Relaxed structures: I41/amd YPO4(100) on I41/amd TbVO4(100)

1 cell of YPO4(100) on 1 of TbVO4(100), with [001] along [001]; the film is strained by +4.5% and +3.9% in the plane and −1.9% along its normal. The learned potential PET-MAD placed the film on the substrate, for up to three pairs of terminations. DFT then relaxed up to 6 Å on each side of the interface, with the rest of the substrate held and the rest of the film rigid, and the same atoms of each slab alone.

The interface (96 O, 12 P, 12 Tb, 12 V and 12 Y atoms), relaxed in r2SCAN+rVV10:
144
Lattice="6.2928 0 0 0 7.1275 0 0 0 53.76" pbc="T T F"
O 5.886 0 6.628
O 5.13 3.56 6.627
O 3.586 1.299 7.761
O 1.139 2.259 7.76
V 6.288 3.562 7.812
O 1.138 4.865 7.755
O 3.589 5.822 7.758
V 4.729 7.125 7.815
Tb 3.191 3.56 7.949
Tb 1.532 7.125 7.948
O 5.225 3.563 9.189
O 5.793 7.122 9.191
O 2.68 3.564 10.122
O 2.043 7.124 10.123
V 3.149 0 11.431
O 4.236 1.311 11.437
O 0.488 2.252 11.437
V 1.573 3.563 11.431
Tb 4.731 3.563 11.411
O 0.484 4.873 11.438
O 4.236 5.816 11.442
Tb 6.285 7.127 11.413
O 2.053 0 12.734
O 2.667 3.564 12.734
O 5.813 0 13.669
O 5.199 3.564 13.669
Tb 1.573 0 14.983
V 4.72 0 14.983
O 3.626 1.314 14.983
O 1.093 2.249 14.983
V 0 3.564 14.983
Tb 3.146 3.564 14.983
O 1.093 4.878 14.983
O 3.626 5.813 14.983
O 5.813 0 16.297
O 5.199 3.564 16.297
O 2.053 0 17.232
O 2.667 3.564 17.232
Tb 0 0 18.547
V 3.146 0 18.547
O 4.24 1.314 18.547
O 0.48 2.249 18.547
V 1.573 3.564 18.547
Tb 4.72 3.564 18.547
O 0.48 4.878 18.547
O 4.24 5.813 18.547
O 2.053 0 19.861
O 2.667 3.564 19.861
O 5.813 0 20.796
O 5.199 3.564 20.796
Tb 1.569 0 22.106
V 4.719 0 22.108
O 3.628 1.31 22.106
O 1.09 2.254 22.107
Tb 3.149 3.564 22.106
V 6.292 3.564 22.108
O 1.09 4.874 22.107
O 3.628 5.818 22.106
O 5.808 0 23.422
O 5.202 3.564 23.422
O 2.05 0.001 24.351
O 2.666 3.565 24.351
O 0.504 2.253 25.65
V 3.122 0.001 25.665
Tb 6.25 0.001 25.685
O 4.212 1.313 25.65
V 1.594 3.565 25.665
Tb 4.758 3.565 25.685
O 0.503 4.877 25.651
O 4.212 5.817 25.651
O 1.986 0.002 26.958
O 2.729 3.565 26.958
O 5.645 0.001 27.919
O 5.362 3.564 27.919
Y 1.511 0.001 29.145
P 4.667 0 29.12
O 3.708 1.218 29.128
O 1.006 2.346 29.127
P 0.047 3.564 29.12
Y 3.203 3.564 29.145
O 1.006 4.782 29.127
O 3.708 5.91 29.127
O 5.679 0 30.31
O 5.327 3.564 30.31
O 2.566 3.563 31.321
O 2.147 7.127 31.321
O 4.12 1.216 32.504
O 0.593 2.346 32.505
P 1.556 3.563 32.505
Y 4.717 3.563 32.504
O 0.593 4.78 32.505
O 4.12 5.91 32.504
P 3.157 7.127 32.505
Y 6.288 7.127 32.505
O 2.558 3.564 33.697
O 2.155 7.126 33.697
O 5.704 0 34.688
O 5.3 3.562 34.688
O 3.738 1.216 35.874
O 0.974 2.345 35.876
P 0.014 3.563 35.875
Y 3.146 3.562 35.876
O 0.972 4.782 35.878
O 3.739 5.908 35.876
Y 1.566 7.126 35.876
P 4.698 7.127 35.876
O 5.705 0 37.063
O 5.301 3.562 37.063
O 2.557 3.564 38.054
O 2.154 7.126 38.054
O 4.119 1.218 39.244
O 0.593 2.344 39.242
P 1.552 3.563 39.242
Y 4.712 3.563 39.242
O 0.592 4.78 39.24
O 4.12 5.908 39.242
Y 0 7.126 39.242
P 3.16 7.127 39.242
O 2.558 3.564 40.429
O 2.155 7.126 40.429
O 5.704 0 41.421
O 5.3 3.562 41.421
Y 1.592 0.001 42.616
O 3.754 1.217 42.618
O 0.957 2.345 42.618
Y 3.119 3.564 42.616
P 6.288 3.563 42.622
O 0.955 4.782 42.619
O 3.756 5.907 42.619
P 4.715 7.127 42.621
O 5.739 0.002 43.802
O 5.263 3.561 43.803
O 2.463 3.562 44.775
O 2.247 7.126 44.774
Y 4.557 3.563 45.941
Y 0.151 7.126 45.938
P 1.51 3.561 46.049
P 3.2 7.126 46.05
O 4.203 1.204 46.058
O 0.506 2.356 46.057
O 0.503 4.764 46.057
O 4.205 5.921 46.057
O 2.154 7.124 47.149
O 2.554 3.563 47.15

The strained slab of I41/amd YPO4(100) alone (48 O, 12 P and 12 Y atoms), relaxed in r2SCAN+rVV10:
72
Lattice="6.2928 0 0 0 7.1275 0 0 0 33.6" pbc="T T F"
O 5.295 3.562 7.215
O 5.707 7.126 7.215
O 3.653 1.203 8.301
O 1.056 2.357 8.301
P 0.051 3.562 8.314
O 1.055 4.767 8.3
O 3.654 5.921 8.301
P 4.658 7.126 8.314
Y 3.298 3.562 8.417
Y 1.411 7.126 8.417
O 5.4 3.562 9.59
O 5.603 7.126 9.59
O 2.59 3.563 10.556
O 2.119 7.126 10.556
O 4.101 1.218 11.739
O 0.609 2.343 11.74
P 1.568 3.563 11.739
Y 4.736 3.562 11.748
O 0.608 4.781 11.74
O 4.101 5.907 11.739
P 3.141 7.126 11.739
Y 6.266 7.126 11.748
O 2.557 3.563 12.938
O 2.153 7.125 12.938
O 5.299 3.562 13.929
O 5.703 7.127 13.929
O 3.737 1.216 15.115
O 0.973 2.344 15.117
P 0.013 3.562 15.116
Y 3.145 3.562 15.117
O 0.971 4.782 15.119
O 3.738 5.907 15.117
Y 1.565 7.126 15.117
P 4.697 7.126 15.117
O 5.703 -0.001 16.304
O 5.3 3.561 16.304
O 2.556 3.563 17.296
O 2.153 7.125 17.296
O 4.117 1.218 18.485
O 0.592 2.344 18.484
P 1.55 3.562 18.483
Y 4.711 3.562 18.483
O 0.59 4.78 18.482
O 4.119 5.908 18.483
P 3.159 7.126 18.483
Y 6.292 7.125 18.484
O 2.557 3.563 19.671
O 2.153 7.125 19.67
O 5.299 3.562 20.662
O 5.703 7.127 20.662
Y 1.591 0 21.857
O 3.752 1.216 21.859
O 0.955 2.344 21.859
Y 3.118 3.563 21.857
P 6.286 3.562 21.863
O 0.954 4.781 21.86
O 3.755 5.907 21.861
P 4.713 7.126 21.862
O 5.737 0.001 23.043
O 5.262 3.56 23.044
O 2.462 3.562 24.016
O 2.246 7.125 24.015
Y 4.555 3.562 25.182
Y 0.15 7.125 25.179
O 4.202 1.204 25.3
O 0.504 2.355 25.298
P 1.508 3.561 25.291
O 0.502 4.764 25.299
O 4.204 5.921 25.298
P 3.198 7.126 25.291
O 2.552 3.562 26.392
O 2.153 7.123 26.39
